Relaxed structures: amorphous SiO2/HfO2 with an oxide layer of 75% Rb and 25% La

Each slab has the added oxide between SiO2 below and HfO2 above. Learned potentials melted, quenched and relaxed it. DFT then relaxed only its middle, for up to 12 steps.

A slab (Hf24La2O102Rb6Si24), relaxed in r2SCAN:
158
Lattice="10.5 0 0 0 10.5 0 0 0 29" pbc="T T F"
O 9.097 1.572 5.008
O 8.231 4.339 5.097
O 7.171 6.848 5.098
O 8.261 9.441 5.154
O 0.413 10.182 5.398
Si 9.341 0.075 5.659
O 3.192 10.084 5.749
Si 8.939 3.014 5.8
O 5.529 4.785 5.769
Si 7.1 5.345 5.779
Si 7.196 8.347 5.786
O 5.653 8.899 5.804
O 5.599 0.946 5.983
O 2.897 3.779 6.222
O 10.487 3.394 6.311
Si 4.717 10.113 6.369
Si 1.708 10.411 6.381
O 1.726 1.472 6.82
O 7.702 2.66 6.824
Si 4.393 4.19 6.827
Si 1.526 3.075 6.885
Si 6.295 1.896 7.121
O 9.164 0.213 7.277
O 7.541 5.536 7.338
O 7.702 8.119 7.316
O 5.116 2.912 7.523
O 1.435 9.415 7.638
O 4.487 10.1 7.978
O 4.138 5.215 8.06
O 6.744 0.899 8.312
Si 7.386 6.855 8.282
O 1.603 3.578 8.418
Si 8.28 0.438 8.598
O 5.848 6.997 8.781
Si 1.569 9.373 9.255
Si 4.68 5.992 9.362
O 8.477 6.627 9.454
O 8.872 1.587 9.604
O 8.107 9.638 9.576
Si 4.397 10.263 9.564
O 1.018 7.934 9.702
O 4.109 1.32 9.9
Si 1.321 3.951 9.927
O 3.475 6.897 9.898
O 3.046 9.457 9.905
O 0.803 0.05 10.07
O 1.285 5.501 10.257
O 10.431 3.398 10.429
O 5.588 9.668 10.44
O 5.149 4.983 10.524
Si 1.987 6.91 10.512
O 2.55 3.347 10.747
Si 7.146 9.611 10.942
Si 9.402 2.281 10.968
Si 8.585 7.091 10.97
Si 3.461 2.101 11.149
O 7.338 7.989 11.391
Si 1.027 0.365 11.674
O 8.399 3.176 11.843
O 2.475 1.084 11.966
O 10.28 1.345 11.992
O 4.655 2.754 12.01
O 9.677 6.72 11.955
O 7.517 0.019 12.141
Si 4.92 4.411 12.079
O 2.049 7.264 12.068
O 0.965 9.559 12.613
O 6.418 4.568 12.692
O 3.833 5.1 12.97
Si 7.776 3.83 13.198
Rb 0.802 4.963 13.254
Si 1.903 8.35 13.264
Rb 5.186 0.582 13.806
Rb 5.6 7.248 13.842
O 3.304 8.867 13.847
Rb 8.957 8.635 14.024
O 8.509 4.955 14.132
O 7.558 2.701 14.328
O 1.219 7.722 14.594
Rb 3.67 3.98 15.585
O 6.831 10.026 15.709
Hf 7.559 4.256 15.948
Hf 2.791 8.595 15.932
La 8.314 1.012 15.99
O 6.176 5.697 15.98
O 10.105 9.947 16.236
O 3.551 10.276 16.254
O 6.17 2.894 16.391
O 4.265 7.525 16.61
O 9.412 3.632 16.76
Rb 10.34 6.5 16.806
La 5.426 9.927 17.593
O 1.651 8.489 17.731
Hf 5.513 6.309 17.827
O 1.597 4.539 17.865
O 1.536 1.256 18.001
O 7.145 4.701 18.05
O 6.715 7.901 18.029
Hf 0.275 10.102 18.031
O 6.997 1.166 18.077
O 9.559 1.292 18.23
Hf 0.283 3 18.209
Hf 5.824 2.93 18.354
O 4.474 4.462 18.41
O 4.342 1.699 18.663
O 3.872 6.73 19.125
O 9.189 9.552 19.199
O 9.164 6.539 19.283
O 3.819 9.725 19.434
Hf 2.708 4.89 19.47
Hf 2.772 1.018 19.603
Hf 7.883 8.05 19.64
Hf 2.576 8.175 19.592
Hf 8.131 0.941 19.654
O 9.614 3.441 19.694
Hf 8.235 4.864 19.727
O 1.836 2.96 20.012
O 6.921 2.87 20.091
O 6.685 6.341 20.144
O 1.527 6.416 20.122
O 1.345 9.943 20.062
O 6.838 9.914 20.121
O 2.698 1.165 21.743
O 7.95 1.173 21.75
O 2.7 4.669 21.744
O 7.95 4.663 21.75
O 2.7 8.167 21.748
O 7.949 8.167 21.749
O 0.171 1.167 21.938
O 5.422 1.169 21.939
O 0.173 4.669 21.941
O 5.423 4.666 21.942
O 0.171 8.168 21.942
O 5.423 8.167 21.943
Hf 1.287 2.918 22.225
Hf 6.54 2.918 22.235
Hf 1.288 6.419 22.23
Hf 6.537 6.416 22.232
Hf 1.287 9.918 22.229
Hf 6.537 9.919 22.23
Hf 3.951 1.166 23.328
Hf 9.203 1.167 23.333
Hf 3.95 4.665 23.331
Hf 9.203 4.666 23.334
Hf 3.952 8.166 23.332
Hf 9.202 8.167 23.332
O 2.657 2.918 23.698
O 7.908 2.92 23.712
O 2.657 6.418 23.705
O 7.908 6.419 23.705
O 2.657 9.921 23.703
O 7.907 9.921 23.703
O 5.098 2.915 23.757
O 10.351 2.916 23.754
O 5.098 6.416 23.757
O 10.349 6.417 23.756
O 5.098 9.917 23.754
O 10.349 9.918 23.756

A slab (Hf24La2O102Rb6Si24), relaxed in r2SCAN:
158
Lattice="10.5 0 0 0 10.5 0 0 0 30" pbc="T T F"
O 8.393 4.509 5.363
O 8.244 7.063 5.353
O 7.973 9.884 5.438
O 0.347 5.81 5.574
O 7.394 2.097 5.705
O 5.726 4.216 5.838
O 3.001 4.612 5.867
Si 9.213 5.822 5.89
O 9.852 1.128 6.042
Si 7.237 3.66 6.142
Si 8.248 0.815 6.214
Si 8.273 8.459 6.195
O 0.649 3.451 6.285
Si 1.443 4.853 6.378
O 4.195 2.248 6.474
Si 4.308 3.884 6.562
O 9.821 8.393 6.631
Si 0.405 1.994 6.922
O 1.873 1.411 7.172
O 1.326 9.439 7.441
O 9.158 5.789 7.516
Si 3.43 1.327 7.562
O 7.431 8.527 7.61
O 3.8 10.243 7.667
O 7.784 0.582 7.768
O 7.485 3.846 7.755
O 1.698 5.361 7.908
Si 0.031 8.687 8.034
O 4.382 4.26 8.165
O 3.086 7.684 8.229
O 10.147 2.132 8.317
Si 2.68 9.255 8.289
Si 8.338 4.94 8.613
Si 7.905 9.722 8.649
Si 1.965 6.646 8.848
O 0.535 7.417 8.905
O 3.798 1.893 9.034
O 9.495 9.501 8.978
Si 4.539 3.267 9.46
O 7.378 5.944 9.467
O 9.276 4.226 9.695
Si 10.185 2.886 9.76
O 2.197 9.604 9.799
O 7.078 9.726 10.018
O 5.95 3.103 10.289
O 2.174 6.004 10.302
O 1.062 3.474 10.416
O 3.64 3.916 10.575
O 9.454 1.817 10.71
Si 2.225 4.522 10.918
Si 6.864 6.426 10.924
O 5.426 7.158 10.897
Si 2.031 9.258 11.418
O 7.89 7.637 11.52
Si 7.368 9.239 11.541
O 3.621 9.086 11.776
Si 6.292 3.494 11.863
O 6.877 5.055 11.873
O 1.099 8.112 11.943
O 1.5 0.187 12.067
Si 8.856 1.477 12.157
Si 4.79 8.061 12.181
O 8.351 10.396 12.204
O 7.535 2.485 12.401
O 6.045 9.187 12.443
O 2.365 4.661 12.523
O 4.955 3.359 12.808
Rb 10.209 5.743 12.922
O 10.126 1.632 13.207
O 2.466 2.261 13.224
Si 1.288 1.144 13.337
Si 3.369 3.634 13.391
O 4.534 7.157 13.408
Rb 10.106 9.014 13.981
Rb 4.925 0.353 14.603
Rb 6.77 6.748 14.65
O 1.45 0.438 14.772
O 3.402 4.119 14.878
Rb 2.582 6.891 15.102
O 0.031 4.657 15.56
O 9.334 7.356 15.892
O 6.381 9.075 16.324
Rb 8.513 2.376 16.36
O 3.458 9.253 16.371
La 1.805 3.628 16.564
O 7.661 5.091 16.648
Hf 2.086 0.144 16.777
O 3.412 1.7 16.846
Hf 9.605 5.719 16.946
O 4.752 6.533 16.907
O 0.65 1.617 17.253
Hf 4.941 8.451 17.48
La 8.406 8.908 17.495
O 0.698 9.359 17.68
Hf 6.121 5.37 17.831
O 1.118 5.902 17.977
O 5.135 3.671 18.052
O 8.876 0.454 18.319
O 9.779 4.029 18.414
O 6.596 7.333 18.581
Hf 3.916 2.318 18.739
O 9.485 7.131 18.696
O 5.166 10.184 18.736
O 2.376 0.626 18.973
Hf 0.148 0.715 19.048
O 2.365 3.535 18.981
Hf 1.076 7.818 19.124
O 3.009 8.393 19.128
O 7.276 4.97 19.47
Hf 0.802 4.663 19.636
O 7.241 1.91 19.864
Hf 8.471 3.418 20.066
Hf 7.974 6.862 20.131
Hf 6.594 0.077 20.218
O 7.864 9.043 20.173
Hf 3.583 10.021 20.201
O 0.344 9.412 20.342
O 4.617 1.469 20.428
O 10.32 2.212 20.404
O 1.211 6.389 20.616
O 9.549 5.144 20.753
O 5.157 9.135 21.008
O 6.752 6.435 21.662
O 9.107 7.425 21.849
O 8.522 3.225 22.067
O 3.451 3.802 22.177
O 3.469 0.423 22.337
O 6.082 0.421 22.286
O 8.789 0.525 22.315
O 5.979 3.868 22.296
O 3.519 7.272 22.301
Hf 9.876 9.332 22.251
O 0.697 3.895 22.52
Hf 0.028 5.891 22.503
Hf 4.959 2.149 22.673
Hf 5.065 5.683 22.703
O 0.769 0.236 22.844
Hf 10.127 2.093 22.78
O 0.791 7.84 23.05
Hf 4.866 9.362 23.015
Hf 7.64 7.104 23.374
O 5.664 7.631 23.505
Hf 7.551 3.796 23.698
O 8.944 5.528 23.71
Hf 2.245 3.898 23.822
O 8.379 9.004 23.813
Hf 7.419 0.482 23.851
Hf 2.344 0.619 23.983
Hf 2.485 7.245 23.959
O 3.592 2.219 24.213
O 6.313 2.235 24.181
O 3.67 5.511 24.222
O 6.514 5.47 24.2
O 8.788 2.152 24.332
O 1.215 5.654 24.264
O 1.114 2.228 24.385
O 3.046 9.2 24.408
O 5.803 10.039 24.59

A slab (Hf24La2O102Rb6Si24), relaxed in r2SCAN:
158
Lattice="10.5 0 0 0 10.5 0 0 0 30" pbc="T T F"
O 4.413 2.258 5.491
O 3.94 5.146 5.541
O 2.058 3.404 5.68
O 4.41 7.723 5.795
O 5.436 10.142 5.882
O 2.868 0.084 5.952
Si 3.628 3.621 6.025
O 1.858 6.798 5.95
O 9.622 7.086 5.999
Si 4.308 0.776 6.24
O 0.536 1.276 6.188
O 7.02 7.79 6.157
Si 3.434 6.524 6.277
Si 5.616 8.594 6.446
O 0.703 9.109 6.369
O 10.113 3.799 6.521
Si 0.883 2.815 6.609
O 7.891 5.193 6.63
Si 0.564 7.515 6.627
Si 1.424 10.497 6.688
Si 8.194 6.815 6.75
O 8.135 2.381 7.342
Si 8.693 3.921 7.294
O 3.928 3.719 7.614
O 4.317 1.161 7.831
O 3.536 6.479 7.887
O 1.507 2.741 8.125
O 5.439 8.671 8.063
O 0.491 7.145 8.223
O 1.609 0.13 8.31
O 8.406 7.182 8.331
O 6.822 0.281 8.359
Si 7.302 1.797 8.626
Si 4.563 2.6 8.568
O 6.127 2.892 8.666
O 8.848 4.271 8.854
Si 1.221 1.483 9.112
Si 6.03 9.64 9.213
Si 3.945 5.887 9.291
Si 9.74 7.282 9.27
O 10.185 1.56 9.463
O 5.478 5.984 9.674
O 4.737 10.352 10.019
O 4.141 2.499 10.09
O 9.783 8.686 10.083
O 7.784 1.82 10.152
O 6.913 8.846 10.253
O 2.165 1.118 10.421
Si 8.936 4.652 10.419
O 2.936 5.571 10.425
O 9.766 6.054 10.373
Si 3.795 1.041 10.748
Si 9.26 1.797 10.765
O 7.472 4.897 11.039
O 9.555 3.355 11.248
Si 6.064 5.642 11.239
O 9.426 0.499 11.685
Si 9.773 9.311 11.652
O 4.943 4.758 11.918
Si 6.902 8.555 11.862
O 6.309 7.046 12
Si 3.266 4.89 12.132
Rb 3.019 8.409 12.115
O 2.486 3.552 12.23
O 4.061 0.841 12.307
O 8.425 8.655 12.348
O 0.572 9.102 12.445
O 5.958 9.579 12.596
Rb 1.282 1.338 13.197
O 2.932 6.04 13.155
Si 5.117 0.212 13.467
O 5.993 1.227 14.249
Rb 0.983 4.447 14.437
O 4.171 9.759 14.38
Rb 8.665 0.135 15.213
O 1.669 10.235 15.169
Si 3.193 10.086 15.673
Rb 0.91 7.701 15.928
O 0.195 2.466 16.137
Rb 5.407 7.2 16.187
O 3.392 1.077 16.302
La 5.835 1.273 16.795
O 3.327 8.935 16.773
Hf 1.232 1.01 16.905
O 6.64 9.649 16.895
O 10.372 10.05 17.084
O 7.387 2.925 17.434
La 10.156 3.904 18.267
O 1.753 2.557 18.409
O 1.653 5.251 18.521
O 4.835 2.72 18.6
O 4.894 5.245 18.619
O 8.233 5.242 18.623
O 8.528 8.012 18.585
O 1.649 0.064 18.749
O 4.945 0.054 18.727
O 1.405 8.035 18.655
O 5.008 7.999 18.699
O 8.396 0.078 18.788
Hf 6.572 4.004 18.901
Hf 6.772 9.184 18.889
Hf 3.249 9.088 18.974
Hf 10.156 9.234 18.963
Hf 3.202 3.947 19.09
O 10.09 2.357 19.933
Hf 1.474 1.371 20.243
O 6.808 2.461 20.219
Hf 1.39 6.553 20.171
Hf 5.007 6.603 20.227
Hf 8.495 6.553 20.187
Hf 4.927 1.323 20.259
Hf 8.431 1.256 20.324
O 3.197 7.658 20.418
O 6.772 7.673 20.412
O 3.176 2.498 20.55
O 10.193 7.71 20.454
O 10.237 5.19 20.579
O 6.64 5.149 20.687
O 3.198 5.154 20.689
O 3.241 10.423 20.671
O 6.654 10.43 20.688
O 10.26 10.438 20.674
O 1.455 1.062 22.341
O 4.956 1.06 22.338
O 8.457 1.06 22.338
O 1.455 6.313 22.348
O 4.955 6.311 22.343
O 8.46 6.31 22.346
O 1.458 3.787 22.541
O 4.956 3.786 22.539
O 8.459 3.785 22.538
O 1.458 9.035 22.538
O 4.958 9.034 22.535
O 8.462 9.034 22.538
Hf 3.207 4.901 22.831
Hf 6.709 4.899 22.829
Hf 10.208 4.901 22.832
Hf 3.208 10.15 22.823
Hf 6.71 10.148 22.823
Hf 10.209 10.15 22.825
Hf 1.457 2.313 23.927
Hf 4.957 2.311 23.924
Hf 8.458 2.311 23.924
Hf 1.458 7.566 23.931
Hf 4.958 7.564 23.927
Hf 8.46 7.563 23.929
O 3.21 1.019 24.294
O 6.708 1.019 24.292
O 10.205 1.018 24.297
O 3.213 6.27 24.303
O 6.705 6.271 24.298
O 10.206 6.268 24.306
O 6.71 8.711 24.35
O 3.206 3.459 24.354
O 6.708 3.459 24.352
O 10.208 3.458 24.354
O 3.207 8.712 24.351
O 10.21 8.71 24.354

A slab (Hf24La2O102Rb6Si24), relaxed in r2SCAN:
158
Lattice="10.5 0 0 0 10.5 0 0 0 30" pbc="T T F"
O 0.461 9.756 5.461
O 0.655 1.933 5.567
O 9.621 7.134 5.656
O 3.019 0.403 5.894
O 9.746 4.379 5.96
Si 1.363 0.512 6.071
O 8.379 9.39 6.145
Si 9.87 8.713 6.155
Si 10.28 2.947 6.551
Si 9.252 5.818 6.604
O 5.738 10.232 6.574
O 7.651 5.815 7.01
O 3.642 8.702 7.012
Si 4.124 10.233 6.952
O 8.962 2.128 7.09
O 4.944 6.432 7.088
Si 7.14 9.61 7.202
O 2.16 6.698 7.551
O 0.056 8.493 7.608
O 1.25 0.537 7.687
Si 3.674 7.267 7.723
Si 6.43 6.566 7.802
O 0.745 3.134 7.867
O 6.796 8.162 7.865
O 10.139 5.967 7.961
Si 0.728 7.141 8.203
O 7.773 0.113 8.315
O 4.055 0.388 8.445
Si 8.644 1.46 8.541
Si 0.999 1.764 8.724
O 10.021 1.238 9.299
O 7.759 2.584 9.294
O 6.143 5.999 9.324
O 3.961 7.389 9.318
O 0.674 7.312 9.833
Si 4.406 0.869 9.947
O 4.047 2.532 9.907
O 1.58 2.062 10.247
O 8.441 7.353 10.274
Si 7.295 6.229 10.5
O 5.797 0.64 10.594
O 8.2 4.897 10.6
Si 7.583 3.381 10.657
O 3.215 10.417 10.682
Si 4.539 6.78 10.755
O 6.085 3.816 10.949
Si 9.96 7.375 10.926
Si 4.518 3.599 11.018
O 3.964 5.21 10.983
O 6.091 6.757 11.489
Si 1.127 1.836 11.822
O 3.961 7.942 11.78
O 9.977 8.739 11.765
O 8.222 2.606 11.899
O 10.124 6.202 12.022
Si 3.38 9.477 11.979
O 0.202 0.547 12.059
O 0.24 3.106 12.359
Rb 7.439 10.266 12.448
O 4.277 2.959 12.482
O 1.953 9.13 12.671
Si 0.406 9.601 12.774
O 2.281 1.664 12.98
O 4.245 10.436 12.995
Si 9.251 3.042 13.098
Rb 2.124 5.034 13.293
Si 3.915 1.554 13.354
O 8.89 4.562 13.588
Si 9.507 6.096 13.563
O 8.358 7.132 14.022
Rb 6.077 5.669 14.12
O 9.028 1.973 14.239
O 10.433 9.561 14.303
O 0.235 6.385 14.556
O 4.54 1.801 14.758
La 0.122 1.117 15.782
O 0.439 3.47 15.856
La 9.581 7.891 15.97
Rb 6.973 3.016 16.074
Rb 3.413 8.36 16.15
Rb 3.31 3.426 16.31
O 5.325 5.471 16.691
O 1.899 0.166 16.808
Si 0.239 4.751 16.771
O 9.297 5.559 16.776
O 1.581 5.68 16.868
O 9.246 10.127 16.988
O 0.165 4.303 18.421
O 7.232 4.408 18.542
O 0.132 1.449 18.582
O 7.1 1.697 18.593
O 3.781 1.769 18.65
Hf 5.438 5.614 18.576
O 0.066 7.028 18.627
O 3.603 7.011 18.604
O 7.245 6.956 18.575
O 3.85 9.719 18.609
O 6.985 9.682 18.638
Hf 2.144 0.488 18.704
O 3.599 4.503 18.665
Hf 8.714 0.388 18.779
Hf 8.834 5.625 18.901
Hf 1.989 5.695 18.911
Hf 5.424 0.386 19.151
O 1.696 9.388 19.864
O 9.058 9.39 20.05
Hf 0.165 2.91 20.118
Hf 7.175 3.093 20.141
Hf 7.109 8.241 20.129
Hf 3.694 8.286 20.129
Hf 3.656 3.137 20.182
Hf 0.145 8.17 20.234
O 5.44 4.168 20.275
O 8.988 4.161 20.341
O 1.807 4.187 20.351
O 5.408 6.963 20.514
O 8.891 1.63 20.57
O 1.919 1.656 20.563
O 1.923 6.936 20.624
O 8.86 6.885 20.63
O 5.401 9.465 20.577
O 5.437 1.685 20.673
O 0.156 2.802 22.281
O 3.654 2.803 22.278
O 7.155 2.804 22.279
O 0.159 8.055 22.275
O 3.657 8.053 22.276
O 7.159 8.055 22.276
O 0.156 0.275 22.475
O 3.656 0.276 22.471
O 7.158 0.278 22.473
O 0.153 5.526 22.475
O 3.657 5.527 22.474
O 7.154 5.526 22.473
Hf 1.905 1.39 22.763
Hf 5.407 1.391 22.761
Hf 8.908 1.392 22.764
Hf 1.905 6.64 22.759
Hf 5.406 6.642 22.76
Hf 8.903 6.64 22.761
Hf 0.154 4.054 23.865
Hf 3.655 4.054 23.863
Hf 7.153 4.054 23.863
Hf 0.156 9.302 23.862
Hf 3.656 9.304 23.861
Hf 7.157 9.305 23.861
O 1.906 2.759 24.236
O 5.405 2.758 24.233
O 8.907 2.76 24.236
O 1.905 8.009 24.23
O 5.408 8.01 24.231
O 8.906 8.009 24.232
O 1.905 5.2 24.286
O 5.405 5.2 24.288
O 8.902 5.2 24.289
O 1.906 10.45 24.288
O 5.405 10.45 24.285
O 8.905 10.451 24.29

A slab (Hf24La2O102Rb6Si24), relaxed in r2SCAN:
158
Lattice="10.5 0 0 0 10.5 0 0 0 29" pbc="T T F"
O 3.448 8.718 5.056
O 0.634 7.739 5.21
O 6.03 9.548 5.185
O 8.596 8.468 5.544
O 4.009 0.845 5.652
O 7.993 0.663 5.817
Si 2.166 7.961 5.781
Si 4.506 9.771 5.767
O 9.42 3.087 5.935
O 9.349 5.873 6.027
O 2.666 6.396 6.008
Si 7.485 9.611 5.958
O 3.148 3.468 6.119
Si 9.773 7.464 6.1
O 10.472 0.589 6.201
Si 9.185 1.55 6.495
Si 3.411 1.947 6.714
Si 9.834 4.478 6.741
Si 2.521 4.906 6.716
O 0.948 4.583 6.889
O 1.863 9.152 6.896
Si 1.078 0.036 7.257
O 2.069 1.305 7.373
O 4.611 9.432 7.364
O 7.209 9.273 7.521
O 10.144 7.732 7.677
O 4.399 2.02 8.012
O 8.902 1.745 8.095
O 3.348 5.159 8.073
O 9.188 4.302 8.229
Si 5.838 8.989 8.319
O 0.243 10.16 8.597
O 5.655 7.423 8.707
Si 10.276 8.658 8.999
O 7.022 0.938 9.538
Si 8.383 1.715 9.591
Si 3.993 2.014 9.568
Si 3.649 4.932 9.626
O 5.266 5.016 9.614
O 0.932 7.776 9.66
O 5.508 9.649 9.721
Si 8.816 4.626 9.803
O 7.727 5.866 9.896
Si 6.12 6.35 9.892
O 3.076 0.745 9.954
O 3.172 3.394 9.98
O 8.991 8.876 9.987
O 8.141 3.214 10.199
O 2.831 6.095 10.413
O 5.208 1.939 10.639
Si 5.984 0.321 10.733
O 9.345 0.957 10.677
Si 2.098 7.522 10.704
O 3.14 8.731 10.718
O 9.95 4.828 11.043
Si 8.793 9.999 11.214
Si 3.276 10.244 11.265
O 5.754 6.75 11.46
O 7.238 10.259 11.687
O 4.764 10.483 11.908
O 4.432 4.522 12.106
O 1.321 7.545 12.115
O 2.254 0.321 12.337
O 0.847 2.842 12.498
Si 0.134 4.271 12.509
O 9.57 9.488 12.485
La 3.248 2.652 12.641
Rb 6.907 2.904 12.606
Rb 8.45 7.006 12.649
Si 4.915 5.928 12.693
O 1.313 5.255 13.138
O 3.574 6.758 13.207
Si 1.941 6.781 13.391
O 9.408 4.29 13.611
La 0.321 0.483 13.717
O 5.887 5.759 13.975
O 4.305 3.117 14.629
O 1.496 7.451 14.749
O 7.387 3.677 15.117
Si 8.984 3.657 15.13
O 1.926 10.371 15.135
O 9.584 2.143 15.229
Rb 4.742 8.196 15.531
Hf 5.51 4.305 15.594
O 9.823 9.926 15.687
Rb 1.803 4.64 15.981
O 9.559 4.578 16.32
Hf 1.204 8.919 16.312
O 4.295 5.599 16.449
Rb 8.598 7.297 16.375
Rb 3.819 1.252 16.642
Hf 9.638 0.998 17.052
O 0.901 7.115 17.35
O 2.892 9.01 17.352
O 5.663 3.516 17.501
O 0.504 2.457 17.788
O 8.301 2.461 17.911
O 0.453 10.092 17.896
O 5.303 9.809 17.987
O 6.392 6.307 18.171
Hf 9.579 4.029 18.341
O 8.388 10.426 18.324
Hf 4.44 5.322 18.452
O 3.009 3.812 18.611
O 9.436 6.063 18.647
O 3.138 6.761 19.054
Hf 3.685 9.339 19.053
Hf 6.652 2.927 19.209
Hf 1.14 6.435 19.162
O 2.955 0.747 19.286
Hf 1.828 2.417 19.424
Hf 6.707 9.743 19.392
Hf 9.915 9.733 19.528
Hf 7.669 6.33 19.609
O 8.092 4.273 19.695
O 0.582 4.396 19.744
O 8.226 8.316 19.692
O 6.032 1.104 19.891
O 0.11 1.067 20.03
O 5.508 4.461 19.98
O 0.475 8.099 19.984
O 5.349 8.32 20.006
O 1.631 2.799 21.593
O 6.881 2.788 21.594
O 1.633 6.287 21.588
O 6.882 6.291 21.591
O 1.633 9.79 21.593
O 6.883 9.784 21.594
O 4.356 2.788 21.787
O 9.604 2.793 21.785
O 4.357 6.288 21.784
O 9.607 6.29 21.781
O 4.357 9.787 21.785
O 9.609 9.793 21.787
Hf 0.221 1.044 22.077
Hf 5.472 1.037 22.078
Hf 0.224 4.542 22.075
Hf 5.472 4.539 22.077
Hf 0.224 8.039 22.072
Hf 5.475 8.037 22.077
Hf 2.887 2.789 23.176
Hf 8.138 2.79 23.177
Hf 2.888 6.287 23.173
Hf 8.141 6.288 23.175
Hf 2.889 9.787 23.175
Hf 8.139 9.788 23.176
O 1.595 1.045 23.547
O 6.844 1.039 23.547
O 6.847 4.542 23.547
O 1.597 8.039 23.544
O 4.035 1.036 23.6
O 9.285 1.041 23.602
O 1.596 4.545 23.55
O 4.037 4.538 23.601
O 9.288 4.54 23.6
O 4.037 8.037 23.601
O 6.848 8.04 23.551
O 9.289 8.038 23.597

A slab (Hf24La2O102Rb6Si24), relaxed in r2SCAN:
158
Lattice="10.5 0 0 0 10.5 0 0 0 29" pbc="T T F"
O 0.962 0.732 5.149
O 6.463 9.793 5.095
O 8.982 10.395 5.156
O 8.366 7.775 5.333
O 3.79 0.089 5.377
O 9.45 2.54 5.397
O 7.145 3.904 5.476
O 9.337 5.275 5.706
Si 7.912 9.303 5.674
Si 9.97 1.032 5.756
O 4.889 5.607 5.779
O 4.597 8.189 5.823
Si 5.062 9.721 5.933
Si 2.286 0.317 6.013
O 4.737 3.018 6.019
Si 8.681 3.822 6.044
Si 5.747 4.28 6.211
Si 9.066 6.73 6.388
Si 4.341 6.861 6.684
O 0.046 7.358 6.718
O 1.889 9.407 6.724
O 2.49 1.681 6.886
O 2.732 6.909 7.029
Si 3.699 2.698 7.209
Si 1.471 7.931 7.282
O 7.829 9.237 7.308
O 9.979 0.842 7.372
O 5.452 10.163 7.472
O 8.011 6.479 7.648
O 8.748 3.639 7.664
O 3.157 4.156 7.749
O 6.177 4.528 7.762
O 5.326 6.929 7.994
O 4.516 2.015 8.428
O 0.675 4.201 8.388
Si 6.609 5.971 8.368
Si 6.807 9.943 8.362
O 7.683 0.863 8.549
Si 9.268 0.843 8.808
O 1.473 8.219 8.871
Si 4.426 0.54 9.046
Si 9.702 3.684 8.968
Si 2.14 4.377 9.032
O 3.097 10.398 9.444
O 9.806 2.172 9.575
O 1.965 5.873 9.602
O 7.462 8.778 9.559
O 9.688 10.071 9.747
O 5.761 10.487 9.717
O 6.814 6.06 9.927
Si 1.113 7.185 10.052
O 9.983 7.419 10.094
O 8.938 4.511 10.162
O 2.51 3.391 10.25
Si 8.92 8.702 10.273
Rb 4.729 8.13 10.565
Si 7.727 5.239 11.004
O 1.852 7.423 11.497
Rb 1.331 10.422 11.509
O 6.557 4.31 11.66
Si 2.595 3.385 11.919
O 8.752 8.797 11.896
O 4.177 5.988 11.968
O 8.328 6.242 12.087
Rb 6.865 0.554 12.277
O 4.203 3.477 12.343
O 1.907 4.836 12.366
Si 5.2 4.768 12.532
Si 2.622 6.291 12.476
O 1.941 2.181 12.661
O 6.358 8.006 12.767
Si 7.935 7.675 12.857
O 2.574 6.881 13.947
O 5.671 5.138 13.993
O 8.284 7.584 14.409
O 6.873 0.436 14.907
Rb 3.016 3.949 15.119
La 5.958 7.367 15.086
Rb 2.346 0.773 15.199
Rb 7.316 3.279 15.317
O 1.335 8.998 15.764
Si 5.694 0.401 15.939
Hf 2.259 7.331 15.933
O 4.796 9.485 15.905
O 4.818 1.801 15.999
O 4.12 6.176 16.128
O 0.738 6.519 16.799
La 9.986 9.251 17.185
O 6.059 0.33 17.587
O 0.804 0.824 17.609
O 8.677 0.717 17.715
O 5.884 4.024 17.688
O 8.691 7.238 17.738
O 5.871 7.482 17.68
O 0.658 3.869 17.777
O 3.394 3.913 17.825
O 8.643 3.934 17.763
O 3.157 7.745 17.785
O 3.503 0.461 17.968
Hf 4.688 5.669 18.036
Hf 4.675 2.264 18.083
Hf 9.909 5.581 18.073
Hf 4.672 9.214 18.14
Hf 9.995 2.233 18.267
O 0.917 9.116 19.094
Hf 7.419 0.412 19.285
Hf 1.989 0.455 19.283
Hf 2.034 3.95 19.332
Hf 7.263 3.987 19.302
Hf 7.358 7.494 19.274
O 6.181 2.171 19.422
Hf 2.022 7.511 19.443
O 0.875 5.816 19.461
O 6.193 5.75 19.501
O 6.133 9.233 19.523
O 0.886 2.211 19.738
O 3.426 5.752 19.704
O 8.631 9.23 19.716
O 8.672 2.235 19.825
O 3.405 2.265 19.767
O 8.703 5.658 19.784
O 3.404 9.186 19.836
O 7.525 0.481 21.437
O 7.525 3.977 21.437
O 7.527 7.475 21.434
O 2.272 0.475 21.451
O 2.273 3.965 21.458
O 2.275 7.463 21.45
O 4.796 0.477 21.634
O 10.05 0.477 21.646
O 4.798 3.975 21.64
O 10.051 3.975 21.649
O 4.799 7.473 21.631
O 10.053 7.478 21.641
Hf 3.678 2.225 21.936
Hf 8.934 2.227 21.929
Hf 3.68 5.723 21.936
Hf 8.936 5.727 21.925
Hf 3.682 9.223 21.928
Hf 8.937 9.227 21.926
Hf 1.018 0.473 23.038
Hf 6.266 0.478 23.02
Hf 1.016 3.972 23.042
Hf 6.269 3.978 23.022
Hf 1.018 7.472 23.035
Hf 6.269 7.477 23.017
O 2.309 2.217 23.415
O 7.556 2.231 23.394
O 2.308 5.722 23.41
O 7.557 5.731 23.389
O 2.309 9.219 23.399
O 5.118 9.227 23.449
O 7.556 9.228 23.387
O 5.117 2.227 23.456
O 10.366 2.224 23.466
O 5.118 5.73 23.456
O 10.365 5.727 23.462
O 10.367 9.225 23.463
